Relaxed structures: P63/mmc BN(0001) on P42/nmc ZrO2(101)

9 cells of BN(0001) on 2 of ZrO2(101), with [2-1-10] along [010]; the film is strained by −2.7% and −4.2% in the plane and −1.9% along its normal. The learned potential PET-MAD placed the film on the substrate, for up to three pairs of terminations. DFT then relaxed up to 6 Å on each side of the interface, with the rest of the substrate held and the rest of the film rigid, and the same atoms of each slab alone.

The strained slab of P63/mmc BN(0001) alone (54 B and 54 N atoms), relaxed in r2SCAN+rVV10:
108
Lattice="-7.1917 0 0 -3.5958 -6.3232 0 0 0 30.24" pbc="T T F"
B -9.531 -6.009 7.033
B -4.737 -6.009 7.042
N -3.538 -5.3 7.002
B -5.936 -3.901 7.041
B -3.538 -3.901 7.046
N -4.737 -3.193 7.013
B -7.134 -1.793 7.029
B -4.737 -1.793 7.044
N -5.935 -1.085 6.992
B -7.135 -6.009 7.102
N -8.334 -5.301 7.093
N -5.936 -5.301 7.073
B -8.333 -3.901 7.092
N -7.135 -3.193 7.053
N -2.341 -3.193 7.102
B -2.34 -1.794 7.104
N -3.539 -1.086 7.111
N -1.141 -1.085 7.061
N -9.53 -6.042 10.321
N -4.735 -6.042 10.333
B -8.331 -5.334 10.341
B -5.934 -5.333 10.343
B -3.537 -5.334 10.324
N -8.331 -3.934 10.349
N -5.934 -3.934 10.335
N -3.537 -3.934 10.325
B -7.133 -3.226 10.339
B -4.735 -3.226 10.328
B -2.338 -3.226 10.341
N -7.132 -1.826 10.328
N -4.735 -1.826 10.328
B -5.934 -1.118 10.325
B -3.537 -1.118 10.346
B -1.139 -1.118 10.34
N -7.133 -6.042 10.355
N -2.338 -1.826 10.353
B -9.556 -6.011 13.592
B -7.159 -6.011 13.592
B -4.761 -6.011 13.592
N -8.357 -5.303 13.591
N -5.96 -5.303 13.591
N -3.562 -5.303 13.591
B -8.357 -3.903 13.592
B -5.96 -3.903 13.592
B -3.563 -3.903 13.592
N -7.158 -3.195 13.591
N -4.761 -3.195 13.591
N -2.364 -3.195 13.591
B -7.159 -1.796 13.592
B -4.761 -1.796 13.592
B -2.364 -1.796 13.592
N -5.96 -1.087 13.591
N -3.562 -1.087 13.591
N -1.165 -1.087 13.591
N -9.558 -6.012 16.766
N -7.161 -6.012 16.766
N -4.764 -6.012 16.766
B -8.359 -5.303 16.766
B -5.962 -5.303 16.766
B -3.565 -5.303 16.766
N -8.36 -3.904 16.766
N -5.962 -3.904 16.766
N -3.565 -3.904 16.766
B -7.161 -3.196 16.766
B -4.763 -3.196 16.766
B -2.366 -3.196 16.766
N -7.161 -1.796 16.766
N -4.764 -1.796 16.766
N -2.366 -1.796 16.766
B -5.962 -1.088 16.766
B -3.565 -1.088 16.766
B -1.168 -1.088 16.766
B -9.546 -5.99 20.012
B -7.149 -5.99 20.012
B -4.752 -5.99 20.012
N -8.348 -5.281 20.012
N -5.95 -5.281 20.012
N -3.553 -5.281 20.012
B -8.348 -3.882 20.012
B -5.95 -3.882 20.012
B -3.553 -3.882 20.012
N -7.149 -3.174 20.012
N -4.752 -3.174 20.012
N -2.354 -3.174 20.012
B -7.149 -1.774 20.012
B -4.752 -1.774 20.012
B -2.355 -1.774 20.012
N -5.95 -1.066 20.012
N -3.553 -1.066 20.012
N -1.156 -1.066 20.012
N -9.55 -6.028 23.28
N -7.153 -6.028 23.28
N -4.756 -6.028 23.28
B -8.351 -5.32 23.285
B -5.954 -5.32 23.285
B -3.557 -5.32 23.285
N -8.351 -3.92 23.28
N -5.954 -3.92 23.28
N -3.557 -3.92 23.28
B -7.153 -3.212 23.285
B -4.755 -3.212 23.285
B -2.358 -3.212 23.285
N -7.153 -1.813 23.28
N -4.756 -1.813 23.28
N -2.358 -1.813 23.28
B -5.954 -1.105 23.285
B -3.557 -1.105 23.285
B -1.159 -1.105 23.285
